Relaxed structures: Fm-3m LiBr(100) on F-43m BeSe(100)

9 cells of LiBr(100) on 10 of BeSe(100), with [01-1] along [02-1]; the film is strained by −0.1% and −0.1% in the plane and +0.3% along its normal. The learned potential PET-MAD placed the film on the substrate, for up to three pairs of terminations. DFT then relaxed up to 6 Å on each side of the interface, with the rest of the substrate held and the rest of the film rigid, and the same atoms of each slab alone.

The interface (70 Be, 63 Br, 63 Li and 70 Se atoms), relaxed in r2SCAN+rVV10:
266
Lattice="-3.6455 10.9365 0 -10.9365 -3.6455 0 0 0 50.4" pbc="T T F"
Be -9.101 -1.821 7.525
Be -12.747 1.825 7.525
Be -5.456 1.825 7.525
Be -9.101 5.47 7.525
Be -5.456 9.116 7.525
Se -5.467 -0.166 7.6
Se -9.114 0.169 7.6
Se -1.823 0.169 7.6
Se -9.112 3.479 7.6
Se -1.821 3.479 7.6
Se -12.759 3.814 7.6
Se -5.468 3.814 7.6
Se -12.758 7.125 7.6
Se -5.467 7.125 7.6
Se -9.114 7.46 7.6
Be -10.935 -3.645 8.936
Be -10.936 -0.004 8.939
Be -7.29 0 8.936
Be -3.645 -0.004 8.939
Be -10.935 3.646 8.936
Be -7.29 3.641 8.939
Be -3.644 3.646 8.936
Be -10.936 7.287 8.939
Be -7.29 7.291 8.936
Be -3.645 7.287 8.939
Se -10.93 -1.826 10.245
Se -7.296 -1.824 10.242
Se -10.942 1.822 10.242
Se -7.284 1.82 10.245
Se -3.651 1.822 10.242
Se -10.93 5.465 10.245
Se -7.296 5.467 10.242
Se -3.639 5.465 10.245
Se -7.284 9.111 10.245
Se -3.651 9.113 10.242
Be -9.113 -1.823 11.531
Be -5.468 -1.822 11.521
Be -9.114 1.823 11.521
Be -5.468 1.823 11.531
Be -1.823 1.823 11.521
Be -12.759 5.469 11.521
Be -9.113 5.468 11.531
Be -5.468 5.469 11.521
Be -1.822 5.468 11.531
Be -5.468 9.114 11.531
Se -9.114 0 12.805
Se -5.468 0 12.805
Se -1.823 0 12.805
Se -12.759 3.646 12.805
Se -9.114 3.645 12.805
Se -5.468 3.646 12.805
Se -1.823 3.646 12.805
Se -12.759 7.291 12.805
Se -9.114 7.291 12.805
Se -5.468 7.291 12.805
Be -10.937 0 14.094
Be -7.291 0 14.094
Be -3.646 0 14.094
Be 0 0 14.094
Be -10.937 3.646 14.094
Be -7.291 3.646 14.094
Be -3.646 3.646 14.094
Be -10.937 7.291 14.094
Be -7.291 7.291 14.094
Be -3.646 7.291 14.094
Se -10.937 -1.823 15.383
Se -7.291 -1.823 15.383
Se -10.937 1.823 15.383
Se -7.291 1.823 15.383
Se -3.646 1.823 15.383
Se -10.937 5.468 15.383
Se -7.291 5.468 15.383
Se -3.646 5.468 15.383
Se -7.291 9.114 15.383
Se -3.646 9.114 15.383
Be -9.114 -1.823 16.672
Be -5.468 -1.823 16.672
Be -9.114 1.823 16.672
Be -5.468 1.823 16.672
Be -1.823 1.823 16.672
Be -12.759 5.468 16.672
Be -9.114 5.468 16.672
Be -5.468 5.468 16.672
Be -1.823 5.468 16.672
Be -5.468 9.114 16.672
Se -9.114 0 17.961
Se -5.468 0 17.961
Se -1.823 0 17.961
Se -12.759 3.646 17.961
Se -9.114 3.645 17.961
Se -5.468 3.646 17.961
Se -1.823 3.646 17.961
Se -12.759 7.291 17.961
Se -9.114 7.291 17.961
Se -5.468 7.291 17.961
Be -10.935 -3.646 19.243
Be -10.939 0.017 19.242
Be -7.287 0.011 19.243
Be -3.647 0.002 19.25
Be -10.939 3.643 19.246
Be -7.292 3.645 19.242
Be -3.641 3.647 19.247
Be -10.937 7.295 19.249
Be -7.292 7.284 19.241
Be -3.643 7.266 19.245
Se -10.917 -1.802 20.52
Se -7.261 -1.807 20.522
Se -7.281 1.83 20.528
Se -3.636 1.835 20.53
Se -10.945 5.461 20.529
Se -7.291 5.464 20.521
Se -7.326 9.104 20.519
Se -3.657 9.09 20.518
Se -10.958 1.832 20.554
Se -3.624 5.451 20.557
Be -9.063 -1.795 21.776
Be -9.118 1.833 21.79
Be -5.459 1.815 21.841
Be -1.803 1.832 21.796
Be -5.465 5.411 21.807
Be -12.775 5.452 21.803
Be -9.108 5.527 21.813
Be -5.518 9.086 21.761
Be -5.472 -1.813 21.877
Be -1.823 5.462 21.895
Se -1.749 -0.035 23.028
Se -12.835 7.317 23.037
Se -8.949 0.053 23.116
Se -9.182 3.675 23.087
Se -5.626 7.237 23.083
Se -5.523 0.021 23.174
Se -5.338 3.634 23.168
Se -1.838 3.617 23.223
Se -12.725 3.652 23.238
Se -9.064 7.293 23.181
Be -3.752 7.686 23.83
Be -10.821 -0.394 23.879
Be -3.607 0.332 23.89
Be -7.265 3.534 23.913
Be -10.979 6.95 23.898
Li -3.648 10.918 24.772
Li -9.813 4.037 25.472
Li -5.834 6.595 25.542
Li -8.58 0.614 25.622
Li -1.822 3.69 25.84
Br -10.586 -1.435 25.867
Br -11.313 6.019 25.91
Br -4.017 8.66 25.867
Br -3.229 1.072 25.972
Li -12.955 3.419 25.974
Br -7.425 3.232 26.134
Br -10.95 2.051 26.457
Li -5.004 2.753 26.538
Br -3.86 5.024 26.488
Br -6.548 -0.456 26.667
Br -7.919 7.307 26.7
Li -4.144 -1.154 26.822
Li -10.295 8.047 26.912
Li -6.269 -0.097 29.248
Li -10.933 2.276 29.161
Br -4.963 2.307 29.157
Br -1.316 3.457 29.23
Br -13.336 3.576 29.213
Li -3.652 4.812 29.207
Br -3.651 10.804 29.216
Br -9.699 4.7 29.258
Li -8.346 6.997 29.292
Br -10.979 8.241 29.342
Br -7.255 9.699 29.314
Li -9.831 -1.346 29.414
Br -8.605 1.039 29.351
Li -2.376 1.091 29.436
Li -7.363 3.516 29.429
Br -6.014 5.93 29.433
Li -4.816 8.365 29.429
Li -12.162 5.891 29.453
Br -9.739 -1.359 32.031
Br -6.093 -0.144 32.031
Li -8.524 1.071 32.031
Br -2.448 1.071 32.031
Br -10.954 2.287 32.031
Li -4.878 2.287 32.031
Br -7.309 3.502 32.031
Li -1.233 3.502 32.031
Li -9.739 4.717 32.031
Br -3.663 4.717 32.031
Br -12.169 5.932 32.031
Li -6.093 5.932 32.031
Br -8.524 7.147 32.031
Li -2.448 7.147 32.031
Li -10.954 8.362 32.031
Br -4.878 8.362 32.031
Li -7.309 9.578 32.031
Li -3.663 10.793 32.031
Li -9.739 -1.359 34.761
Li -6.093 -0.144 34.761
Br -8.524 1.071 34.761
Li -2.448 1.071 34.761
Li -10.954 2.287 34.761
Br -4.878 2.287 34.761
Li -7.309 3.502 34.761
Br -1.233 3.502 34.761
Br -9.739 4.717 34.761
Li -3.663 4.717 34.761
Li -12.169 5.932 34.761
Br -6.093 5.932 34.761
Li -8.524 7.147 34.761
Br -2.448 7.147 34.761
Br -10.954 8.362 34.761
Li -4.878 8.362 34.761
Br -7.309 9.578 34.761
Br -3.663 10.793 34.761
Br -9.739 -1.359 37.491
Br -6.093 -0.144 37.491
Li -8.524 1.071 37.491
Br -2.448 1.071 37.491
Br -10.954 2.287 37.491
Li -4.878 2.287 37.491
Br -7.309 3.502 37.491
Li -1.233 3.502 37.491
Li -9.739 4.717 37.491
Br -3.663 4.717 37.491
Br -12.169 5.932 37.491
Li -6.093 5.932 37.491
Br -8.524 7.147 37.491
Li -2.448 7.147 37.491
Li -10.954 8.362 37.491
Br -4.878 8.362 37.491
Li -7.309 9.578 37.491
Li -3.663 10.793 37.491
Br -8.522 1.068 40.176
Br -4.876 2.283 40.176
Br -1.231 3.498 40.176
Br -9.737 4.714 40.176
Br -6.091 5.929 40.176
Br -2.446 7.144 40.176
Br -10.952 8.359 40.176
Br -7.306 9.574 40.176
Br -3.661 10.789 40.176
Li -9.725 -1.354 40.259
Li -6.08 -0.138 40.259
Li -2.434 1.077 40.259
Li -10.94 2.292 40.259
Li -7.295 3.507 40.259
Li -3.649 4.722 40.259
Li -12.155 5.937 40.259
Li -8.51 7.152 40.259
Li -4.864 8.368 40.259
Li -8.521 1.071 42.74
Li -4.875 2.287 42.74
Li -1.23 3.502 42.74
Li -9.736 4.717 42.74
Li -6.09 5.932 42.74
Li -2.445 7.147 42.74
Li -10.951 8.362 42.74
Li -7.306 9.577 42.74
Li -3.66 10.793 42.74
Br -9.737 -1.362 42.975
Br -6.092 -0.147 42.975
Br -2.446 1.068 42.975
Br -10.953 2.283 42.975
Br -7.307 3.499 42.975
Br -3.662 4.714 42.975
Br -12.168 5.929 42.975
Br -8.522 7.144 42.975
Br -4.877 8.359 42.975

The strained slab of Fm-3m LiBr(100) alone (63 Br and 63 Li atoms), relaxed in r2SCAN+rVV10:
126
Lattice="-3.6455 10.9365 0 -10.9365 -3.6455 0 0 0 30.24" pbc="T T F"
Br -9.738 -1.365 6.906
Br -6.092 -0.15 6.906
Br -2.446 1.066 6.906
Br -10.953 2.281 6.906
Br -7.307 3.496 6.906
Br -3.662 4.711 6.906
Br -12.168 5.926 6.906
Br -8.522 7.141 6.906
Br -4.877 8.357 6.906
Li -8.522 1.066 7.142
Li -4.877 2.281 7.142
Li -1.231 3.496 7.142
Li -9.737 4.712 7.142
Li -6.092 5.927 7.142
Li -2.446 7.142 7.142
Li -10.953 8.357 7.142
Li -7.307 9.572 7.142
Li -3.662 10.787 7.142
Li -9.739 -1.362 9.622
Li -6.093 -0.147 9.622
Li -2.448 1.068 9.622
Li -10.954 2.284 9.622
Li -7.308 3.499 9.622
Li -3.663 4.714 9.622
Li -12.169 5.929 9.622
Li -8.524 7.144 9.622
Li -4.878 8.359 9.622
Br -8.524 1.067 9.705
Br -4.879 2.282 9.705
Br -1.233 3.497 9.705
Br -9.739 4.712 9.705
Br -6.094 5.928 9.705
Br -2.448 7.143 9.705
Br -10.955 8.358 9.705
Br -7.309 9.573 9.705
Br -3.664 10.788 9.705
Br -9.74 -1.361 12.39
Br -6.095 -0.146 12.39
Li -8.525 1.069 12.39
Br -2.449 1.069 12.39
Br -10.956 2.284 12.39
Li -4.88 2.284 12.39
Br -7.31 3.499 12.39
Li -1.234 3.499 12.39
Li -9.74 4.715 12.39
Br -3.665 4.715 12.39
Br -12.171 5.93 12.39
Li -6.095 5.93 12.39
Br -8.525 7.145 12.39
Li -2.449 7.145 12.39
Li -10.956 8.36 12.39
Br -4.88 8.36 12.39
Li -7.31 9.575 12.39
Li -3.665 10.79 12.39
Li -9.74 -1.361 15.12
Li -6.095 -0.146 15.12
Br -8.525 1.069 15.12
Li -2.449 1.069 15.12
Li -10.956 2.284 15.12
Br -4.88 2.284 15.12
Li -7.31 3.499 15.12
Br -1.234 3.499 15.12
Br -9.74 4.715 15.12
Li -3.665 4.715 15.12
Li -12.171 5.93 15.12
Br -6.095 5.93 15.12
Li -8.525 7.145 15.12
Br -2.449 7.145 15.12
Br -10.956 8.36 15.12
Li -4.88 8.36 15.12
Br -7.31 9.575 15.12
Br -3.665 10.79 15.12
Br -9.74 -1.361 17.849
Br -6.095 -0.146 17.849
Li -8.525 1.069 17.849
Br -2.449 1.069 17.849
Br -10.956 2.284 17.849
Li -4.88 2.284 17.849
Br -7.31 3.499 17.849
Li -1.234 3.499 17.849
Li -9.74 4.715 17.849
Br -3.665 4.715 17.849
Br -12.171 5.93 17.849
Li -6.095 5.93 17.849
Br -8.525 7.145 17.849
Li -2.449 7.145 17.849
Li -10.956 8.36 17.849
Br -4.88 8.36 17.849
Li -7.31 9.575 17.849
Li -3.665 10.79 17.849
Br -8.523 1.066 20.535
Br -4.878 2.281 20.535
Br -1.232 3.496 20.535
Br -9.738 4.711 20.535
Br -6.093 5.927 20.535
Br -2.447 7.142 20.535
Br -10.953 8.357 20.535
Br -7.308 9.572 20.535
Br -3.663 10.787 20.535
Li -9.727 -1.356 20.617
Li -6.081 -0.141 20.617
Li -2.436 1.074 20.617
Li -10.942 2.29 20.617
Li -7.296 3.505 20.617
Li -3.651 4.72 20.617
Li -12.157 5.935 20.617
Li -8.511 7.15 20.617
Li -4.866 8.365 20.617
Li -8.522 1.069 23.098
Li -4.877 2.284 23.098
Li -1.231 3.499 23.098
Li -9.737 4.715 23.098
Li -6.092 5.93 23.098
Li -2.446 7.145 23.098
Li -10.953 8.36 23.098
Li -7.307 9.575 23.098
Li -3.662 10.79 23.098
Br -9.739 -1.365 23.334
Br -6.093 -0.149 23.334
Br -2.448 1.066 23.334
Br -10.954 2.281 23.334
Br -7.309 3.496 23.334
Br -3.663 4.711 23.334
Br -12.169 5.927 23.334
Br -8.524 7.142 23.334
Br -4.878 8.357 23.334

The interface (70 Be, 63 Br, 63 Li and 70 Se atoms), relaxed in r2SCAN+rVV10:
266
Lattice="-3.6455 10.9365 0 -10.9365 -3.6455 0 0 0 51.2" pbc="T T F"
Se -5.472 -0.001 6.606
Se -9.117 3.645 6.606
Se -1.826 3.645 6.606
Se -12.763 7.29 6.606
Se -5.472 7.29 6.606
Be -11.416 -0.001 8.156
Be -6.823 -0.001 8.154
Be -4.125 -0.001 8.156
Be -10.468 3.644 8.154
Be -7.77 3.645 8.156
Be -3.177 3.644 8.154
Be -14.114 7.29 8.154
Be -11.416 7.29 8.156
Be -6.823 7.29 8.154
Be -4.125 7.29 8.156
Se -10.936 -1.824 9.311
Se -7.295 -1.823 9.312
Se -10.94 1.822 9.312
Se -7.291 1.821 9.311
Se -3.649 1.822 9.312
Se -10.936 5.466 9.311
Se -7.295 5.468 9.312
Se -3.645 5.466 9.311
Se -7.291 9.112 9.311
Se -3.649 9.113 9.312
Be -9.116 -1.798 10.612
Be -12.761 1.847 10.612
Be -9.115 1.795 10.608
Be -5.47 1.847 10.612
Be -1.824 1.795 10.608
Be -12.761 5.441 10.608
Be -5.47 5.441 10.608
Be -9.116 5.493 10.612
Be -9.115 9.086 10.608
Be -5.47 9.138 10.612
Se -9.113 0 11.902
Se -5.468 -0.004 11.879
Se -1.822 0 11.902
Se -12.758 3.645 11.902
Se -9.113 3.642 11.879
Se -5.468 3.645 11.902
Se -1.822 3.642 11.879
Se -12.758 7.287 11.879
Se -9.113 7.291 11.902
Se -5.468 7.287 11.879
Be -10.937 0 13.17
Be -7.291 0 13.17
Be -3.646 0 13.17
Be 0 0 13.17
Be -10.937 3.646 13.17
Be -7.291 3.646 13.17
Be -3.646 3.646 13.17
Be -10.937 7.291 13.17
Be -7.291 7.291 13.17
Be -3.646 7.291 13.17
Se -10.937 -1.823 14.459
Se -7.291 -1.823 14.459
Se -10.937 1.823 14.459
Se -7.291 1.823 14.459
Se -3.646 1.823 14.459
Se -10.937 5.468 14.459
Se -7.291 5.468 14.459
Se -3.646 5.468 14.459
Se -7.291 9.114 14.459
Se -3.646 9.114 14.459
Be -9.114 -1.823 15.747
Be -5.468 -1.823 15.747
Be -9.114 1.823 15.747
Be -5.468 1.823 15.747
Be -1.823 1.823 15.747
Be -12.759 5.468 15.747
Be -9.114 5.468 15.747
Be -5.468 5.468 15.747
Be -1.823 5.468 15.747
Be -5.468 9.114 15.747
Se -9.114 0 17.036
Se -5.468 0 17.036
Se -1.823 0 17.036
Se -12.759 3.646 17.036
Se -9.114 3.645 17.036
Se -5.468 3.646 17.036
Se -1.823 3.646 17.036
Se -12.759 7.291 17.036
Se -9.114 7.291 17.036
Se -5.468 7.291 17.036
Be -10.937 0 18.325
Be -7.291 0 18.325
Be -3.646 0 18.325
Be 0 0 18.325
Be -10.937 3.646 18.325
Be -7.291 3.646 18.325
Be -3.646 3.646 18.325
Be -10.937 7.291 18.325
Be -7.291 7.291 18.325
Be -3.646 7.291 18.325
Se -10.939 -1.822 19.618
Se -7.287 -1.823 19.596
Se -10.936 1.823 19.595
Se -7.286 1.823 19.616
Se -3.646 1.824 19.596
Se -10.932 5.469 19.616
Se -7.291 5.468 19.597
Se -3.649 5.47 19.614
Se -7.292 9.114 19.611
Se -3.647 9.115 19.596
Be -9.086 -1.824 20.885
Be -5.489 -1.825 20.887
Be -12.736 1.827 20.882
Be -9.136 1.821 20.883
Be -5.439 1.826 20.893
Be -1.853 1.827 20.891
Be -12.782 5.473 20.882
Be -9.084 5.466 20.892
Be -5.496 5.47 20.891
Be -5.448 9.118 20.883
Se -9.109 -0.001 22.183
Se -5.459 -0.005 22.189
Se -1.83 0 22.188
Se -9.111 3.638 22.19
Se -5.466 3.65 22.198
Se -12.758 3.651 22.18
Se -1.828 3.657 22.189
Se -12.755 7.291 22.189
Se -9.107 7.291 22.195
Se -5.474 7.3 22.187
Be -10.941 -3.173 23.343
Be -10.938 -0.46 23.341
Be -3.647 6.849 23.348
Be -3.645 -0.454 23.382
Be -7.282 0.452 23.354
Be -7.289 3.17 23.365
Be -10.936 4.103 23.353
Be -3.644 4.131 23.371
Be -10.93 6.821 23.36
Be -7.29 7.752 23.381
Se -10.949 -1.815 24.873
Se -7.264 1.804 24.892
Se -10.924 5.458 24.887
Se -3.667 5.503 24.892
Se -7.278 9.116 24.912
Br -6.596 -0.603 28.097
Br -2.915 0.595 28.098
Br -11.445 1.804 28.087
Br -9.01 6.693 28.136
Br -5.343 7.858 28.136
Br -7.813 3.073 28.234
Br -4.162 4.195 28.229
Br -12.681 5.467 28.196
Br -10.202 -1.834 28.306
Li -7.787 9.102 28.282
Li -9.006 0.613 28.377
Li -5.387 1.805 28.362
Li -1.705 3.011 28.378
Li -10.235 4.268 28.357
Li -6.566 5.463 28.401
Li -2.934 6.644 28.352
Li -11.437 7.885 28.401
Li -4.155 10.315 28.401
Li -10.219 -1.825 30.949
Li -6.574 -0.617 30.864
Li -2.94 0.594 30.863
Li -11.44 1.816 30.865
Li -7.801 3.042 30.918
Li -4.147 4.233 30.915
Li -12.663 5.454 30.899
Li -9.004 6.687 30.876
Br -2.929 6.663 30.948
Li -5.364 7.889 30.875
Br -7.792 9.112 30.912
Br -9.007 0.614 30.962
Br -5.365 1.794 30.953
Br -1.72 3.028 30.963
Br -10.238 4.25 30.95
Br -6.582 5.472 30.973
Br -11.421 7.892 30.972
Br -4.164 10.308 30.971
Br -10.225 -1.832 33.67
Br -6.58 -0.617 33.67
Li -9.01 0.599 33.67
Br -2.934 0.599 33.67
Br -11.44 1.814 33.67
Li -5.364 1.814 33.67
Br -7.795 3.029 33.67
Li -1.719 3.029 33.67
Li -10.225 4.244 33.67
Br -4.149 4.244 33.67
Br -12.655 5.459 33.67
Li -6.58 5.459 33.67
Br -9.01 6.674 33.67
Li -2.934 6.674 33.67
Li -11.44 7.889 33.67
Br -5.364 7.889 33.67
Li -7.795 9.105 33.67
Li -4.149 10.32 33.67
Li -10.225 -1.832 36.4
Li -6.58 -0.617 36.4
Br -9.01 0.599 36.4
Li -2.934 0.599 36.4
Li -11.44 1.814 36.4
Br -5.364 1.814 36.4
Li -7.795 3.029 36.4
Br -1.719 3.029 36.4
Br -10.225 4.244 36.4
Li -4.149 4.244 36.4
Li -12.655 5.459 36.4
Br -6.58 5.459 36.4
Li -9.01 6.674 36.4
Br -2.934 6.674 36.4
Br -11.44 7.889 36.4
Li -5.364 7.889 36.4
Br -7.795 9.105 36.4
Br -4.149 10.32 36.4
Br -10.225 -1.832 39.13
Br -6.58 -0.617 39.13
Li -9.01 0.599 39.13
Br -2.934 0.599 39.13
Br -11.44 1.814 39.13
Li -5.364 1.814 39.13
Br -7.795 3.029 39.13
Li -1.719 3.029 39.13
Li -10.225 4.244 39.13
Br -4.149 4.244 39.13
Br -12.655 5.459 39.13
Li -6.58 5.459 39.13
Br -9.01 6.674 39.13
Li -2.934 6.674 39.13
Li -11.44 7.889 39.13
Br -5.364 7.889 39.13
Li -7.795 9.105 39.13
Li -4.149 10.32 39.13
Br -9.008 0.595 41.815
Br -5.362 1.81 41.815
Br -1.717 3.026 41.815
Br -10.223 4.241 41.815
Br -6.578 5.456 41.815
Br -2.932 6.671 41.815
Br -11.438 7.886 41.815
Br -7.793 9.101 41.815
Br -4.147 10.316 41.815
Li -10.211 -1.827 41.898
Li -6.566 -0.611 41.898
Li -2.921 0.604 41.898
Li -11.427 1.819 41.898
Li -7.781 3.034 41.898
Li -4.136 4.249 41.898
Li -12.642 5.464 41.898
Li -8.996 6.68 41.898
Li -5.351 7.895 41.898
Li -9.007 0.598 44.379
Li -5.362 1.814 44.379
Li -1.716 3.029 44.379
Li -10.222 4.244 44.379
Li -6.577 5.459 44.379
Li -2.931 6.674 44.379
Li -11.437 7.889 44.379
Li -7.792 9.104 44.379
Li -4.146 10.32 44.379
Br -10.224 -1.835 44.614
Br -6.578 -0.62 44.614
Br -2.933 0.595 44.614
Br -11.439 1.81 44.614
Br -7.793 3.026 44.614
Br -4.148 4.241 44.614
Br -12.654 5.456 44.614
Br -9.009 6.671 44.614
Br -5.363 7.886 44.614
